Relaxed surfaces of GaSnPt (F-43m)

Miller indices refer to the conventional cell with roughly a = 6.2 Å. A slab's termination, or an adsorbate's site, needn't be the most stable one. Unless it was free, the lattice is the bulk crystal's, which may come from another functional.

A (111) slab (2 Ga, 2 Pt and 2 Sn atoms), relaxed in RPBE with the first 3 atoms held:
6
Lattice="4.4834 0 0 -2.2417 3.8827 0 0 0 19.771" pbc="T T F"
Sn 0 2.588 5.877
Pt 2.242 1.294 6.805
Ga 0 0 7.72
Sn 2.242 1.294 9.54
Pt 0 0 10.433
Ga 0 2.588 11.24

A (111) slab (2 Ga, 2 Pt and 2 Sn atoms), relaxed in RPBE with the first 3 atoms held:
6
Lattice="4.4834 0 0 -2.2417 3.8827 0 0 0 19.771" pbc="T T F"
Ga 0 2.588 6.011
Pt 0 0 6.805
Sn 2.242 1.294 7.72
Ga 0 0 9.598
Pt 2.242 1.294 10.421
Sn 0 2.588 11.385

A (111) slab with C added as an adsorbate (1 C, 6 Ga, 6 Pt and 6 Sn atoms), relaxed in RPBE with the first 9 atoms held:
19
Lattice="0 7.7655 0 -6.7251 3.8827 0 0 0 19.771" pbc="T T F"
Ga -4.483 2.588 6.011
Ga 0 2.588 6.011
Ga -2.242 6.471 6.011
Pt 0 0 6.805
Pt -2.242 3.883 6.805
Pt -4.483 7.765 6.805
Sn -2.242 1.294 7.72
Sn -4.483 5.177 7.72
Sn 0 5.177 7.72
Ga -2.115 3.777 9.55
Ga -0.117 7.698 9.579
Ga -4.512 7.929 9.55
Pt -3.691 5.635 10.318
Pt -2.308 1.334 10.429
Pt -6.724 8.982 10.429
C -5.354 4.674 10.823
Sn -4.585 2.651 11.598
Sn -6.722 6.352 11.598
Sn -1.759 6.75 11.919

A (111) slab with C added as an adsorbate (1 C, 6 Ga, 6 Pt and 6 Sn atoms), relaxed in RPBE with the first 9 atoms held:
19
Lattice="0 7.7655 0 -6.7251 3.8827 0 0 0 19.771" pbc="T T F"
Ga -4.483 2.588 6.011
Ga 0 2.588 6.011
Ga -2.242 6.471 6.011
Pt 0 0 6.805
Pt -2.242 3.883 6.805
Pt -4.483 7.765 6.805
Sn -2.242 1.294 7.72
Sn -4.483 5.177 7.72
Sn 0 5.177 7.72
Ga 0 7.628 9.449
Ga -2.268 4.042 9.664
Ga -4.457 7.925 9.664
Pt -2.016 1.457 10.445
Pt -4.709 5.339 10.445
Pt 0 5.275 10.425
C 0 1.528 10.71
Sn -4.385 2.655 11.415
Sn -2.34 6.538 11.415
Sn 0 3.172 12.196

A (111) slab (6 Ga, 6 Pt and 6 Sn atoms), relaxed in RPBE with the first 9 atoms held:
18
Lattice="0 7.7655 0 -6.7251 3.8827 0 0 0 19.771" pbc="T T F"
Ga -4.483 2.588 6.011
Ga 0 2.588 6.011
Ga -2.242 6.471 6.011
Pt 0 0 6.805
Pt -2.242 3.883 6.805
Pt -4.483 7.765 6.805
Sn -2.242 1.294 7.72
Sn -4.483 5.177 7.72
Sn 0 5.177 7.72
Ga -2.245 3.881 9.61
Ga -4.486 7.764 9.61
Ga -0.003 7.764 9.61
Pt -4.487 5.175 10.427
Pt -0.003 5.175 10.427
Pt -2.245 9.058 10.427
Sn -0.003 2.587 11.373
Sn -2.245 6.469 11.373
Sn -4.486 10.352 11.373

A (111) slab with CH3 added as an adsorbate (1 C, 6 Ga, 3 H, 6 Pt and 6 Sn atoms), relaxed in RPBE with the first 9 atoms held:
22
Lattice="0 7.7655 0 -6.7251 3.8827 0 0 0 19.771" pbc="T T F"
Sn -4.483 2.588 5.877
Sn 0 2.588 5.877
Sn -2.242 6.471 5.877
Pt -2.242 1.294 6.805
Pt -4.483 5.177 6.805
Pt 0 5.177 6.805
Ga 0 0 7.72
Ga -2.242 3.883 7.72
Ga -4.483 7.765 7.72
Sn -2.198 1.32 9.567
Sn 0 5.126 9.567
Sn -4.527 5.202 9.567
Pt -2.27 3.899 10.397
Pt 0 7.733 10.397
Pt -4.455 7.782 10.397
Ga -4.483 2.588 11.155
Ga -2.242 6.471 11.155
Ga 0 2.588 11.34
C 0 2.588 13.36
H -0.897 2.07 13.722
H -0.001 3.625 13.722
H -5.827 5.954 13.722

A (111) slab with CH3 added as an adsorbate (1 C, 6 Ga, 3 H, 6 Pt and 6 Sn atoms), relaxed in RPBE with the first 9 atoms held:
22
Lattice="0 7.7655 0 -6.7251 3.8827 0 0 0 19.771" pbc="T T F"
Ga -4.483 2.588 6.011
Ga 0 2.588 6.011
Ga -2.242 6.471 6.011
Pt 0 0 6.805
Pt -2.242 3.883 6.805
Pt -4.483 7.765 6.805
Sn -2.242 1.294 7.72
Sn -4.483 5.177 7.72
Sn 0 5.177 7.72
Ga -2.251 3.886 9.666
Ga -4.484 7.768 9.668
Ga -0.005 7.761 9.667
Pt -4.49 5.178 10.425
Pt -0.006 5.177 10.424
Pt -2.248 9.06 10.424
Sn -0.007 2.589 11.416
Sn -2.247 6.472 11.39
Sn -4.489 10.355 11.39
C -0.014 2.591 13.634
H -0.019 1.552 13.988
H -0.914 3.112 13.983
H -5.84 6.991 13.992
